Relaxed structures from a DFT study of H2O adsorbed on Si-terminated tetragonal MoSi2(112) precovered with 12.1 O per nm²

They can include metastable forms and reference structures, such as a clean host or a free molecule. Learned potentials proposed many of the starting structures, and made any amorphous part.

A slab (H2Mo24O16Si60), relaxed in rev-vdW-DF2 with the first 48 atoms held:
102
Lattice="12.8556 0 0 -3.222 9.6417 0 0 0 25" pbc="T T F"
Si 3.178 3.18 6
Si 9.606 3.18 6
Si -0.039 6.394 6
Si 6.389 6.394 6
Si 3.172 9.608 6
Si 9.6 9.608 6
Si 5.609 2.397 6.673
Si 12.036 2.397 6.673
Si 2.392 5.611 6.673
Si 8.82 5.611 6.673
Si -0.825 8.825 6.673
Si 5.603 8.825 6.673
Mo 1.581 1.583 7.321
Mo 8.009 1.583 7.321
Mo 4.793 4.797 7.321
Mo 11.22 4.797 7.321
Mo 1.576 8.011 7.321
Mo 8.004 8.011 7.321
Si 3.982 0.769 7.968
Si 10.41 0.769 7.968
Si 0.765 3.983 7.968
Si 7.193 3.983 7.968
Si 3.977 7.197 7.968
Si 10.404 7.197 7.968
Si 3.196 3.199 8.641
Si 9.624 3.199 8.641
Si -0.02 6.413 8.641
Si 6.407 6.413 8.641
Si 3.191 9.627 8.641
Si 9.619 9.627 8.641
Mo 5.597 2.385 9.289
Mo 12.024 2.385 9.289
Mo 2.38 5.599 9.289
Mo 8.808 5.599 9.289
Mo -0.836 8.813 9.289
Mo 5.591 8.813 9.289
Si 1.57 1.571 9.937
Si 7.997 1.571 9.937
Si 4.781 4.785 9.937
Si 11.209 4.785 9.937
Si 1.564 7.999 9.937
Si 7.992 7.999 9.937
Si 4 0.787 10.609
Si 10.428 0.787 10.609
Si 0.784 4.001 10.609
Si 7.212 4.001 10.609
Si 3.995 7.215 10.609
Si 10.423 7.215 10.609
Mo 3.196 3.203 11.181
Mo 9.606 3.173 11.229
Mo -0.02 6.423 11.195
Mo 6.392 6.413 11.189
Mo 3.195 9.616 11.241
Mo 9.609 9.624 11.212
Si 5.598 8.8 11.938
Si 5.565 2.44 11.976
Si 12.02 2.379 12.026
Si 2.425 5.568 11.982
Si 8.77 5.611 12.013
Si -0.817 8.815 12.142
Si 1.7 1.678 12.518
Si -1.54 4.868 12.495
Si 4.875 4.911 12.527
Si 8.109 8.041 12.535
Si 1.632 8.104 12.547
Si 8.101 1.599 12.62
Mo 0.824 3.995 13.105
Mo 7.203 3.989 13.13
Mo 10.413 7.178 13.12
Mo 10.449 0.712 13.214
Mo 4.066 0.824 13.174
Mo 3.948 7.26 13.208
Si 6.322 0.688 14.225
Si 5.763 8.72 14.444
Si 2.206 5.861 14.544
Si 10.129 2.702 14.605
Si -2.684 9.074 14.565
O 12.368 0.773 14.662
O 9.132 4.028 14.74
O 0.507 5.551 14.669
O 3.946 2.683 14.836
O 4.062 9.003 14.758
Si 0.015 2.44 14.945
O 5.671 7.062 14.877
Si 5.611 3.208 14.976
Si 2.412 3.404 15.011
Si 6.615 5.617 15.018
Si 9.506 5.745 15.021
Si -0.846 6.564 14.989
Si 0.044 9.271 15.254
O 6.184 1.718 15.627
O 11.421 2.967 15.61
O -1.556 9.57 15.662
O 2.79 4.857 15.754
O 8.04 6.112 15.75
O 0.142 7.697 15.755
O 1.337 2.548 15.995
O 5.763 4.524 16.007
O 10.874 5.823 16.013
H 4.863 0.999 16.468
O 4.045 0.448 16.745
H 3.416 1.012 17.245

A slab (H2Mo24O16Si60), relaxed in rev-vdW-DF2 with the first 48 atoms held:
102
Lattice="12.8556 0 0 -3.222 9.6417 0 0 0 25" pbc="T T F"
Si 3.178 3.18 6
Si 9.606 3.18 6
Si -0.039 6.394 6
Si 6.389 6.394 6
Si 3.172 9.608 6
Si 9.6 9.608 6
Si 5.609 2.397 6.673
Si 12.036 2.397 6.673
Si 2.392 5.611 6.673
Si 8.82 5.611 6.673
Si -0.825 8.825 6.673
Si 5.603 8.825 6.673
Mo 1.581 1.583 7.321
Mo 8.009 1.583 7.321
Mo 4.793 4.797 7.321
Mo 11.22 4.797 7.321
Mo 1.576 8.011 7.321
Mo 8.004 8.011 7.321
Si 3.982 0.769 7.968
Si 10.41 0.769 7.968
Si 0.765 3.983 7.968
Si 7.193 3.983 7.968
Si 3.977 7.197 7.968
Si 10.404 7.197 7.968
Si 3.196 3.199 8.641
Si 9.624 3.199 8.641
Si -0.02 6.413 8.641
Si 6.407 6.413 8.641
Si 3.191 9.627 8.641
Si 9.619 9.627 8.641
Mo 5.597 2.385 9.289
Mo 12.024 2.385 9.289
Mo 2.38 5.599 9.289
Mo 8.808 5.599 9.289
Mo -0.836 8.813 9.289
Mo 5.591 8.813 9.289
Si 1.57 1.571 9.937
Si 7.997 1.571 9.937
Si 4.781 4.785 9.937
Si 11.209 4.785 9.937
Si 1.564 7.999 9.937
Si 7.992 7.999 9.937
Si 4 0.787 10.609
Si 10.428 0.787 10.609
Si 0.784 4.001 10.609
Si 7.212 4.001 10.609
Si 3.995 7.215 10.609
Si 10.423 7.215 10.609
Mo 3.193 3.19 11.236
Mo 9.618 3.193 11.208
Mo -0.017 6.407 11.188
Mo 6.4 6.404 11.214
Mo 3.175 9.63 11.191
Mo 9.617 9.635 11.191
Si 5.576 2.375 11.938
Si 2.375 5.628 12.017
Si 8.796 5.588 12.015
Si -0.799 8.773 11.977
Si 5.566 8.838 12.014
Si 12.02 2.381 12.123
Si 8.118 1.625 12.542
Si 1.633 1.657 12.522
Si -1.53 4.885 12.524
Si 4.869 4.862 12.543
Si 1.647 8.119 12.52
Si 8.101 8.089 12.492
Mo -2.389 7.191 13.101
Mo 3.979 7.238 13.109
Mo 3.941 0.813 13.216
Mo 10.421 0.768 13.157
Mo 7.189 3.937 13.214
Mo 0.818 4.009 13.206
Si 5.726 2.292 14.408
Si 2.857 3.705 14.507
Si -1.001 9.006 14.546
O 9.053 4.003 14.631
Si 6.873 5.91 14.589
O -2.706 8.713 14.703
O 4.024 2.526 14.799
O 0.749 5.844 14.846
O 5.862 7.227 14.752
O 5.691 0.643 14.911
Si 9.823 2.5 14.867
Si -0.361 2.636 14.885
Si 9.623 5.634 14.907
Si 12.008 0.054 15.007
Si 2.41 6.391 14.969
Si -0.794 6.549 15.03
Si 3.373 8.821 14.99
Si 6.31 8.902 14.975
O 3.101 4.955 15.575
O 8.176 6.195 15.573
O 0.087 1.265 15.713
O 11.129 3.063 15.723
O -0.416 8.009 15.759
O 4.831 9.335 15.779
O 10.93 5.72 15.964
O 2.571 7.72 15.997
O 7.641 8.961 16.019
H 8.301 1.038 16.173
O 8.757 2.005 16.268
H 8.205 2.683 16.701

A slab (H2Mo24O16Si60), relaxed in rev-vdW-DF2 with the first 48 atoms held:
102
Lattice="12.8556 0 0 -3.222 9.6417 0 0 0 25" pbc="T T F"
Si 3.178 3.18 6
Si 9.606 3.18 6
Si -0.039 6.394 6
Si 6.389 6.394 6
Si 3.172 9.608 6
Si 9.6 9.608 6
Si 5.609 2.397 6.673
Si 12.036 2.397 6.673
Si 2.392 5.611 6.673
Si 8.82 5.611 6.673
Si -0.825 8.825 6.673
Si 5.603 8.825 6.673
Mo 1.581 1.583 7.321
Mo 8.009 1.583 7.321
Mo 4.793 4.797 7.321
Mo 11.22 4.797 7.321
Mo 1.576 8.011 7.321
Mo 8.004 8.011 7.321
Si 3.982 0.769 7.968
Si 10.41 0.769 7.968
Si 0.765 3.983 7.968
Si 7.193 3.983 7.968
Si 3.977 7.197 7.968
Si 10.404 7.197 7.968
Si 3.196 3.199 8.641
Si 9.624 3.199 8.641
Si -0.02 6.413 8.641
Si 6.407 6.413 8.641
Si 3.191 9.627 8.641
Si 9.619 9.627 8.641
Mo 5.597 2.385 9.289
Mo 12.024 2.385 9.289
Mo 2.38 5.599 9.289
Mo 8.808 5.599 9.289
Mo -0.836 8.813 9.289
Mo 5.591 8.813 9.289
Si 1.57 1.571 9.937
Si 7.997 1.571 9.937
Si 4.781 4.785 9.937
Si 11.209 4.785 9.937
Si 1.564 7.999 9.937
Si 7.992 7.999 9.937
Si 4 0.787 10.609
Si 10.428 0.787 10.609
Si 0.784 4.001 10.609
Si 7.212 4.001 10.609
Si 3.995 7.215 10.609
Si 10.423 7.215 10.609
Mo 3.196 3.195 11.19
Mo 9.613 3.183 11.21
Mo -0.019 6.417 11.194
Mo 6.389 6.414 11.189
Mo 9.61 9.625 11.22
Mo 3.191 9.622 11.254
Si 5.578 8.808 11.942
Si 5.575 2.423 12.015
Si 12.01 2.387 12.019
Si 2.421 5.563 11.98
Si 8.778 5.608 11.992
Si -0.811 8.795 12.136
Si 1.688 1.674 12.523
Si -1.535 4.858 12.497
Si 4.87 4.907 12.527
Si 8.095 8.044 12.525
Si 1.628 8.095 12.543
Si 8.092 1.638 12.564
Mo 0.825 3.995 13.123
Mo 7.202 4.019 13.106
Mo 10.408 7.16 13.103
Mo 10.424 0.73 13.213
Mo 4.036 0.806 13.222
Mo 3.945 7.249 13.212
Si 6.174 0.553 14.386
Si 5.754 8.716 14.434
Si 2.22 5.841 14.547
Si -2.841 9.044 14.478
O 12.283 0.786 14.628
Si 10.138 2.703 14.639
O 0.517 5.586 14.694
O 3.982 2.664 14.843
O 9.149 4.03 14.757
O 4.047 8.964 14.784
Si 0.026 2.428 14.944
O 5.675 7.061 14.881
Si 5.649 3.202 14.963
Si 2.445 3.384 14.994
Si 6.625 5.621 15.014
Si 9.513 5.744 15.018
Si -0.852 6.581 14.998
Si -0.137 9.296 15.259
O 6.347 1.76 15.533
O 11.445 2.962 15.638
O -1.764 9.47 15.635
O 8.05 6.123 15.746
O 2.793 4.83 15.762
O 0.084 7.747 15.81
O 1.399 2.459 15.981
O 5.793 4.516 16.002
O 10.873 5.835 16.021
O 3.459 0.58 16.921
H 2.722 1.255 16.95
H 0.076 9.597 17.66
